Relaxed structures from a DFT study of HCl adsorbed on bare Ag(111)

They can include metastable forms and reference structures, such as a clean host or a free molecule. Learned potentials proposed many of the starting structures, and made any amorphous part.

The free adsorbate (1 Cl and 1 H atoms), relaxed in r2SCAN+rVV10:
2
pbc="F F F"
Cl 0.635 -0.005 -0.069
H -0.635 0.005 0.069

A slab (64 Ag, 1 Cl and 1 H atoms), relaxed in r2SCAN+rVV10 with the first 32 atoms held:
66
Lattice="11.5303 0 0 -5.7651 9.9855 0 0 0 24" pbc="T T F"
Ag 0 1.664 5
Ag 2.883 1.664 5
Ag 5.765 1.664 5
Ag 8.648 1.664 5
Ag -1.441 4.161 5
Ag 1.441 4.161 5
Ag 4.324 4.161 5
Ag 7.206 4.161 5
Ag -2.883 6.657 5
Ag 0 6.657 5
Ag 2.883 6.657 5
Ag 5.765 6.657 5
Ag -4.324 9.153 5
Ag -1.441 9.153 5
Ag 1.441 9.153 5
Ag 4.324 9.153 5
Ag 1.441 0.832 7.354
Ag 4.324 0.832 7.354
Ag 7.206 0.832 7.354
Ag 10.089 0.832 7.354
Ag 0 3.329 7.354
Ag 2.883 3.329 7.354
Ag 5.765 3.329 7.354
Ag 8.648 3.329 7.354
Ag -1.441 5.825 7.354
Ag 1.441 5.825 7.354
Ag 4.324 5.825 7.354
Ag 7.206 5.825 7.354
Ag -2.883 8.321 7.354
Ag 0 8.321 7.354
Ag 2.883 8.321 7.354
Ag 5.765 8.321 7.354
Ag 2.859 0.014 9.689
Ag 5.742 0.014 9.689
Ag 8.626 0.014 9.689
Ag 11.507 0.014 9.692
Ag 1.418 2.508 9.687
Ag 4.3 2.51 9.691
Ag 7.184 2.51 9.691
Ag 10.066 2.506 9.684
Ag -0.023 5.01 9.691
Ag 2.859 5.006 9.69
Ag 5.742 5.006 9.691
Ag 8.624 5.007 9.687
Ag -1.464 7.502 9.695
Ag 1.417 7.502 9.695
Ag 4.302 7.503 9.689
Ag 7.182 7.503 9.69
Ag -0.026 1.681 12.038
Ag 2.856 1.679 12.034
Ag 5.739 1.681 12.033
Ag 8.623 1.679 12.035
Ag -1.47 4.166 12.018
Ag 1.415 4.169 12.027
Ag 4.298 4.175 12.032
Ag 7.181 4.175 12.034
Ag -2.912 6.669 12.029
Ag -0.023 6.679 12.039
Ag 2.863 6.672 12.029
Ag 5.74 6.672 12.034
Ag -4.35 9.169 12.032
Ag -1.468 9.174 12.028
Ag 1.418 9.174 12.029
Ag 4.299 9.168 12.033
H -0.406 5.028 14.392
Cl -0.2 6.051 15.159

A slab (64 Ag, 1 Cl and 1 H atoms), relaxed in r2SCAN+rVV10 with the first 32 atoms held:
66
Lattice="11.5303 0 0 -5.7651 9.9855 0 0 0 24" pbc="T T F"
Ag 0 1.664 5
Ag 2.883 1.664 5
Ag 5.765 1.664 5
Ag 8.648 1.664 5
Ag -1.441 4.161 5
Ag 1.441 4.161 5
Ag 4.324 4.161 5
Ag 7.206 4.161 5
Ag -2.883 6.657 5
Ag 0 6.657 5
Ag 2.883 6.657 5
Ag 5.765 6.657 5
Ag -4.324 9.153 5
Ag -1.441 9.153 5
Ag 1.441 9.153 5
Ag 4.324 9.153 5
Ag 1.441 0.832 7.354
Ag 4.324 0.832 7.354
Ag 7.206 0.832 7.354
Ag 10.089 0.832 7.354
Ag 0 3.329 7.354
Ag 2.883 3.329 7.354
Ag 5.765 3.329 7.354
Ag 8.648 3.329 7.354
Ag -1.441 5.825 7.354
Ag 1.441 5.825 7.354
Ag 4.324 5.825 7.354
Ag 7.206 5.825 7.354
Ag -2.883 8.321 7.354
Ag 0 8.321 7.354
Ag 2.883 8.321 7.354
Ag 5.765 8.321 7.354
Ag 2.857 0.015 9.685
Ag 5.743 0.014 9.69
Ag 8.626 0.014 9.689
Ag 11.508 0.013 9.692
Ag 1.419 2.509 9.689
Ag 4.301 2.51 9.69
Ag 7.183 2.51 9.691
Ag 10.066 2.509 9.69
Ag -0.023 5.008 9.696
Ag 2.86 5.006 9.689
Ag 5.742 5.007 9.691
Ag 8.624 5.005 9.689
Ag -1.462 7.501 9.691
Ag 1.417 7.503 9.696
Ag 4.302 7.503 9.689
Ag 7.181 7.504 9.685
Ag -0.024 1.678 12.032
Ag 2.857 1.679 12.034
Ag 5.739 1.681 12.033
Ag 8.623 1.68 12.033
Ag -1.47 4.173 12.029
Ag 1.42 4.171 12.029
Ag 4.3 4.175 12.033
Ag 7.18 4.176 12.034
Ag -2.916 6.674 12.022
Ag -0.02 6.669 12.04
Ag 2.864 6.671 12.029
Ag 5.74 6.673 12.035
Ag -4.347 9.167 12.038
Ag -1.473 9.175 12.021
Ag 1.418 9.173 12.029
Ag 4.3 9.168 12.033
H -1.572 7.511 14.397
Cl -0.607 7.099 15.155

A slab (64 Ag, 1 Cl and 1 H atoms), relaxed in r2SCAN+rVV10 with the first 32 atoms held:
66
Lattice="11.5303 0 0 -5.7651 9.9855 0 0 0 24" pbc="T T F"
Ag 0 1.664 5
Ag 2.883 1.664 5
Ag 5.765 1.664 5
Ag 8.648 1.664 5
Ag -1.441 4.161 5
Ag 1.441 4.161 5
Ag 4.324 4.161 5
Ag 7.206 4.161 5
Ag -2.883 6.657 5
Ag 0 6.657 5
Ag 2.883 6.657 5
Ag 5.765 6.657 5
Ag -4.324 9.153 5
Ag -1.441 9.153 5
Ag 1.441 9.153 5
Ag 4.324 9.153 5
Ag 1.441 0.832 7.354
Ag 4.324 0.832 7.354
Ag 7.206 0.832 7.354
Ag 10.089 0.832 7.354
Ag 0 3.329 7.354
Ag 2.883 3.329 7.354
Ag 5.765 3.329 7.354
Ag 8.648 3.329 7.354
Ag -1.441 5.825 7.354
Ag 1.441 5.825 7.354
Ag 4.324 5.825 7.354
Ag 7.206 5.825 7.354
Ag -2.883 8.321 7.354
Ag 0 8.321 7.354
Ag 2.883 8.321 7.354
Ag 5.765 8.321 7.354
Ag 2.859 0.013 9.69
Ag 5.742 0.013 9.691
Ag 8.625 0.014 9.691
Ag 11.507 0.013 9.69
Ag 1.418 2.509 9.69
Ag 4.3 2.51 9.69
Ag 7.184 2.509 9.69
Ag 10.066 2.509 9.689
Ag -0.024 5.002 9.686
Ag 2.859 5.006 9.691
Ag 5.742 5.005 9.691
Ag 8.625 5.005 9.691
Ag -1.466 7.502 9.687
Ag 1.419 7.502 9.687
Ag 4.3 7.502 9.692
Ag 7.183 7.501 9.692
Ag -0.026 1.677 12.032
Ag 2.857 1.678 12.03
Ag 5.74 1.681 12.03
Ag 8.623 1.678 12.031
Ag -1.466 4.173 12.033
Ag 1.416 4.173 12.032
Ag 4.298 4.175 12.033
Ag 7.182 4.175 12.033
Ag -2.906 6.67 12.035
Ag -0.025 6.666 12.022
Ag 2.856 6.67 12.035
Ag 5.74 6.67 12.032
Ag -4.351 9.167 12.033
Ag -1.472 9.165 12.028
Ag 1.422 9.166 12.029
Ag 4.3 9.167 12.032
H -0.029 8.162 14.158
Cl -0.022 8.792 15.298

A slab (64 Ag, 1 Cl and 1 H atoms), relaxed in rev-vdW-DF2 with the first 32 atoms held:
66
Lattice="11.6167 0 0 -5.8084 10.0604 0 0 0 24.18" pbc="T T F"
Ag 0 1.676 5.037
Ag 2.905 1.676 5.037
Ag 5.808 1.676 5.037
Ag 8.713 1.676 5.037
Ag -1.452 4.192 5.037
Ag 1.452 4.192 5.037
Ag 4.356 4.192 5.037
Ag 7.26 4.192 5.037
Ag -2.905 6.707 5.037
Ag 0 6.707 5.037
Ag 2.905 6.707 5.037
Ag 5.808 6.707 5.037
Ag -4.356 9.222 5.037
Ag -1.452 9.222 5.037
Ag 1.452 9.222 5.037
Ag 4.356 9.222 5.037
Ag 1.452 0.838 7.409
Ag 4.356 0.838 7.409
Ag 7.26 0.838 7.409
Ag 10.165 0.838 7.409
Ag 0 3.354 7.409
Ag 2.905 3.354 7.409
Ag 5.808 3.354 7.409
Ag 8.713 3.354 7.409
Ag -1.452 5.869 7.409
Ag 1.452 5.869 7.409
Ag 4.356 5.869 7.409
Ag 7.26 5.869 7.409
Ag -2.905 8.383 7.409
Ag 0 8.383 7.409
Ag 2.905 8.383 7.409
Ag 5.808 8.383 7.409
Ag 2.883 0.014 9.762
Ag 5.786 0.013 9.763
Ag 8.69 0.013 9.762
Ag 11.595 0.014 9.759
Ag 1.43 2.528 9.763
Ag 4.334 2.528 9.762
Ag 7.238 2.528 9.763
Ag 10.143 2.528 9.764
Ag -0.022 5.043 9.763
Ag 2.882 5.043 9.764
Ag 5.786 5.042 9.763
Ag 8.69 5.043 9.764
Ag -1.474 7.558 9.764
Ag 1.43 7.558 9.764
Ag 4.333 7.557 9.76
Ag 7.239 7.558 9.76
Ag -0.024 1.69 12.126
Ag 2.88 1.691 12.124
Ag 5.784 1.691 12.124
Ag 8.688 1.691 12.124
Ag -1.476 4.206 12.124
Ag 1.428 4.206 12.125
Ag 4.332 4.206 12.124
Ag 7.236 4.206 12.124
Ag -2.928 6.721 12.124
Ag -0.024 6.721 12.124
Ag 2.88 6.721 12.125
Ag 5.784 6.721 12.119
Ag -4.381 9.237 12.118
Ag -1.477 9.236 12.123
Ag 1.428 9.236 12.123
Ag 4.333 9.237 12.118
H 5.767 8.44 14.319
Cl 5.776 8.3 15.624

A slab (64 Ag, 1 Cl and 1 H atoms), relaxed in vdW-DF2 with the first 32 atoms held:
66
Lattice="12.2405 0 0 -6.1203 10.6006 0 0 0 25.4784" pbc="T T F"
Ag 0 1.767 5.308
Ag 3.061 1.767 5.308
Ag 6.12 1.767 5.308
Ag 9.181 1.767 5.308
Ag -1.53 4.417 5.308
Ag 1.53 4.417 5.308
Ag 4.59 4.417 5.308
Ag 7.65 4.417 5.308
Ag -3.061 7.067 5.308
Ag 0 7.067 5.308
Ag 3.061 7.067 5.308
Ag 6.12 7.067 5.308
Ag -4.59 9.717 5.308
Ag -1.53 9.717 5.308
Ag 1.53 9.717 5.308
Ag 4.59 9.717 5.308
Ag 1.53 0.883 7.807
Ag 4.59 0.883 7.807
Ag 7.65 0.883 7.807
Ag 10.71 0.883 7.807
Ag 0 3.534 7.807
Ag 3.061 3.534 7.807
Ag 6.12 3.534 7.807
Ag 9.181 3.534 7.807
Ag -1.53 6.184 7.807
Ag 1.53 6.184 7.807
Ag 4.59 6.184 7.807
Ag 7.65 6.184 7.807
Ag -3.061 8.834 7.807
Ag 0 8.834 7.807
Ag 3.061 8.834 7.807
Ag 6.12 8.834 7.807
Ag 3.056 0.007 10.286
Ag 6.113 0.005 10.293
Ag 9.172 0.005 10.292
Ag 12.232 0.007 10.286
Ag 1.523 2.655 10.293
Ag 4.583 2.655 10.292
Ag 7.643 2.655 10.291
Ag 10.703 2.655 10.293
Ag -0.007 5.305 10.292
Ag 3.053 5.305 10.292
Ag 6.112 5.304 10.291
Ag 9.173 5.305 10.293
Ag -1.537 7.956 10.292
Ag 1.522 7.955 10.292
Ag 4.582 7.955 10.291
Ag 7.643 7.954 10.286
Ag -0.003 1.768 12.802
Ag 3.057 1.77 12.802
Ag 6.117 1.77 12.801
Ag 9.177 1.77 12.801
Ag -1.534 4.42 12.801
Ag 1.527 4.419 12.801
Ag 4.586 4.42 12.802
Ag 7.647 4.419 12.801
Ag -3.064 7.071 12.799
Ag -0.004 7.07 12.801
Ag 3.057 7.07 12.801
Ag 6.116 7.068 12.793
Ag -4.592 9.722 12.784
Ag -1.534 9.721 12.802
Ag 1.527 9.72 12.801
Ag 4.588 9.721 12.799
H -5.115 8.965 15.286
Cl 6.949 8.683 16.543

The free adsorbate (1 Cl and 1 H atoms), relaxed in rev-vdW-DF2:
2
pbc="F F F"
Cl 0.641 -0.005 -0.069
H -0.641 0.005 0.069

The free adsorbate (1 Cl and 1 H atoms), relaxed in vdW-DF2:
2
pbc="F F F"
Cl 0.64 -0.005 -0.069
H -0.64 0.005 0.069
